Relaxed structures from a DFT study of HI adsorbed on Si-terminated TaSi2(10-12)

They can include metastable forms and reference structures, such as a clean host or a free molecule. Learned potentials proposed many of the starting structures, and made any amorphous part.

A slab (HISi60Ta27), relaxed in rev-vdW-DF2 with the first 45 atoms held:
89
Lattice="14.3049 0 0 -4.6427 10.6756 0 0 0 25" pbc="T T F"
Si 10.787 1.638 6
Si 6.519 2.264 6.038
Si -0.298 5.197 6
Si 9.74 5.822 6.038
Si 2.923 8.755 6
Si -1.344 9.381 6.038
Si 13.721 0.529 6.488
Si 2.636 4.087 6.488
Si 5.857 7.646 6.488
Ta 8.317 0.564 6.88
Si 4.068 1.101 6.86
Ta 11.538 4.123 6.88
Si 7.289 4.66 6.86
Ta 0.454 7.681 6.88
Si 10.509 8.218 6.86
Ta 0.257 3.004 7.31
Ta 3.478 6.563 7.31
Ta 6.698 10.121 7.31
Ta 1.67 0.107 7.74
Ta 4.891 3.665 7.74
Ta 8.112 7.224 7.74
Si 9.069 3.049 7.759
Si -2.015 6.607 7.759
Si 1.205 10.166 7.759
Si 12.182 1.921 8.132
Si 1.098 5.48 8.132
Si 4.319 9.038 8.132
Si 6.761 2.045 8.581
Si 2.493 2.671 8.62
Si 9.981 5.604 8.581
Si 5.714 6.229 8.62
Si -1.103 9.162 8.581
Si 8.935 9.788 8.62
Si 9.695 0.936 9.069
Si -1.389 4.494 9.069
Si 1.831 8.053 9.069
Si 0.042 1.508 9.442
Si 3.263 5.067 9.442
Si 6.483 8.625 9.442
Ta 4.291 0.971 9.461
Ta 7.512 4.53 9.461
Ta 10.733 8.088 9.461
Ta 10.536 3.411 9.891
Ta -0.548 6.97 9.891
Ta 2.672 10.528 9.891
Ta 11.946 0.519 10.307
Si 5.047 3.441 10.31
Ta 0.865 4.074 10.302
Si 8.266 7.012 10.308
Ta 4.085 7.634 10.303
Si -2.82 10.559 10.309
Si 8.181 2.322 10.725
Si 11.4 5.885 10.693
Si 0.315 9.444 10.695
Si 12.776 3.084 11.174
Si 5.93 6.019 11.241
Si 1.695 6.64 11.175
Si 4.909 10.221 11.194
Si 2.704 2.463 11.256
Si 9.148 9.583 11.257
Si 5.669 1.362 11.717
Si 8.884 4.94 11.674
Si -2.215 8.481 11.716
Ta 0.29 1.414 12.023
Ta 3.512 4.967 12.022
Ta 6.736 8.526 12.015
Si 10.397 1.936 12.238
Si -0.68 5.485 12.207
Si 2.549 9.039 12.211
Ta 3.325 0.235 12.374
Ta 6.546 3.805 12.388
Ta 9.767 7.357 12.383
Ta 11.138 4.485 12.844
Ta 0.05 8.025 12.837
Si 12.217 0.269 12.946
Ta 7.927 0.919 12.92
Si 1.132 3.817 12.944
Si 4.361 7.328 12.944
Si 4.168 2.664 13.235
Si 7.371 6.236 13.229
Si -3.714 9.787 13.242
Si 12.77 2.655 13.576
Si 8.852 3.423 13.592
Si 1.66 6.186 13.576
Si -2.22 6.874 13.621
Si 4.888 9.643 13.561
Si 0.965 10.407 13.58
I 8.421 0.963 15.932
H 7.582 2.208 16.672

A slab (HISi60Ta27), relaxed in rev-vdW-DF2 with the first 45 atoms held:
89
Lattice="14.3049 0 0 -4.6427 10.6756 0 0 0 25" pbc="T T F"
Si 10.787 1.638 6
Si 6.519 2.264 6.038
Si -0.298 5.197 6
Si 9.74 5.822 6.038
Si 2.923 8.755 6
Si -1.344 9.381 6.038
Si 13.721 0.529 6.488
Si 2.636 4.087 6.488
Si 5.857 7.646 6.488
Ta 8.317 0.564 6.88
Si 4.068 1.101 6.86
Ta 11.538 4.123 6.88
Si 7.289 4.66 6.86
Ta 0.454 7.681 6.88
Si 10.509 8.218 6.86
Ta 0.257 3.004 7.31
Ta 3.478 6.563 7.31
Ta 6.698 10.121 7.31
Ta 1.67 0.107 7.74
Ta 4.891 3.665 7.74
Ta 8.112 7.224 7.74
Si 9.069 3.049 7.759
Si -2.015 6.607 7.759
Si 1.205 10.166 7.759
Si 12.182 1.921 8.132
Si 1.098 5.48 8.132
Si 4.319 9.038 8.132
Si 6.761 2.045 8.581
Si 2.493 2.671 8.62
Si 9.981 5.604 8.581
Si 5.714 6.229 8.62
Si -1.103 9.162 8.581
Si 8.935 9.788 8.62
Si 9.695 0.936 9.069
Si -1.389 4.494 9.069
Si 1.831 8.053 9.069
Si 0.042 1.508 9.442
Si 3.263 5.067 9.442
Si 6.483 8.625 9.442
Ta 4.291 0.971 9.461
Ta 7.512 4.53 9.461
Ta 10.733 8.088 9.461
Ta 10.536 3.411 9.891
Ta -0.548 6.97 9.891
Ta 2.672 10.528 9.891
Ta 11.949 0.513 10.294
Si 5.046 3.443 10.313
Ta 0.865 4.074 10.301
Si 8.268 7 10.312
Ta 4.086 7.631 10.302
Si -2.815 10.562 10.311
Si 8.179 2.326 10.697
Si 11.402 5.884 10.698
Si 0.316 9.443 10.698
Si 12.776 3.081 11.175
Si 1.693 6.642 11.174
Si 4.913 10.199 11.172
Si 2.701 2.46 11.259
Si 5.922 6.019 11.261
Si 9.14 9.58 11.271
Si 5.65 1.362 11.714
Si 8.871 4.918 11.713
Si -2.221 8.48 11.726
Ta 0.285 1.411 12.02
Ta 3.51 4.971 12.023
Ta 6.729 8.531 12.019
Si 10.405 1.924 12.209
Si -0.68 5.485 12.21
Si 2.542 9.044 12.213
Ta 3.325 0.231 12.386
Ta 6.546 3.79 12.387
Ta 9.766 7.344 12.382
Ta 7.916 0.916 12.84
Ta 11.136 4.47 12.84
Ta 0.048 8.033 12.841
Si 12.203 0.264 12.943
Si 1.126 3.824 12.944
Si 4.347 7.393 12.944
Si 4.153 2.668 13.24
Si 7.38 6.23 13.239
Si -3.71 9.801 13.253
Si 12.767 2.639 13.58
Si 8.867 3.315 13.62
Si 1.682 6.206 13.576
Si -2.214 6.863 13.621
Si 4.93 9.785 13.579
Si 1.003 10.432 13.619
H 9.548 9.676 15.1
I 8.533 10.054 16.435

A slab (HISi60Ta27), relaxed in rev-vdW-DF2 with the first 45 atoms held:
89
Lattice="14.3049 0 0 -4.6427 10.6756 0 0 0 25" pbc="T T F"
Si 10.787 1.638 6
Si 6.519 2.264 6.038
Si -0.298 5.197 6
Si 9.74 5.822 6.038
Si 2.923 8.755 6
Si -1.344 9.381 6.038
Si 13.721 0.529 6.488
Si 2.636 4.087 6.488
Si 5.857 7.646 6.488
Ta 8.317 0.564 6.88
Si 4.068 1.101 6.86
Ta 11.538 4.123 6.88
Si 7.289 4.66 6.86
Ta 0.454 7.681 6.88
Si 10.509 8.218 6.86
Ta 0.257 3.004 7.31
Ta 3.478 6.563 7.31
Ta 6.698 10.121 7.31
Ta 1.67 0.107 7.74
Ta 4.891 3.665 7.74
Ta 8.112 7.224 7.74
Si 9.069 3.049 7.759
Si -2.015 6.607 7.759
Si 1.205 10.166 7.759
Si 12.182 1.921 8.132
Si 1.098 5.48 8.132
Si 4.319 9.038 8.132
Si 6.761 2.045 8.581
Si 2.493 2.671 8.62
Si 9.981 5.604 8.581
Si 5.714 6.229 8.62
Si -1.103 9.162 8.581
Si 8.935 9.788 8.62
Si 9.695 0.936 9.069
Si -1.389 4.494 9.069
Si 1.831 8.053 9.069
Si 0.042 1.508 9.442
Si 3.263 5.067 9.442
Si 6.483 8.625 9.442
Ta 4.291 0.971 9.461
Ta 7.512 4.53 9.461
Ta 10.733 8.088 9.461
Ta 10.536 3.411 9.891
Ta -0.548 6.97 9.891
Ta 2.672 10.528 9.891
Ta 11.947 0.519 10.307
Si 5.048 3.443 10.307
Ta 0.865 4.073 10.301
Si 8.268 7.014 10.306
Ta 4.086 7.634 10.302
Si -2.82 10.56 10.306
Si 8.18 2.318 10.728
Si 11.402 5.889 10.691
Si 0.314 9.443 10.693
Si 12.778 3.081 11.169
Si 5.926 6.025 11.247
Si 1.696 6.638 11.171
Si 4.909 10.213 11.181
Si 2.706 2.465 11.251
Si 9.148 9.584 11.256
Si 5.667 1.37 11.724
Si 8.884 4.945 11.678
Si -2.216 8.482 11.715
Ta 0.293 1.415 12.023
Ta 3.515 4.97 12.022
Ta 6.736 8.529 12.017
Si 10.402 1.932 12.236
Si -0.678 5.481 12.203
Si 2.558 9.029 12.205
Ta 3.323 0.237 12.37
Ta 6.544 3.811 12.382
Ta 9.768 7.358 12.381
Ta 11.143 4.483 12.834
Ta 0.048 8.016 12.834
Si 12.221 0.267 12.948
Ta 7.926 0.909 12.927
Si 1.138 3.816 12.943
Si 4.362 7.352 12.947
Si 4.153 2.674 13.234
Si 7.372 6.236 13.232
Si -3.715 9.788 13.242
Si 12.77 2.652 13.572
Si 8.873 3.416 13.586
Si 1.667 6.185 13.573
Si -2.22 6.871 13.617
Si 4.923 9.708 13.559
Si 0.959 10.374 13.551
I 7.757 1.517 15.906
H 7.306 0.106 16.672
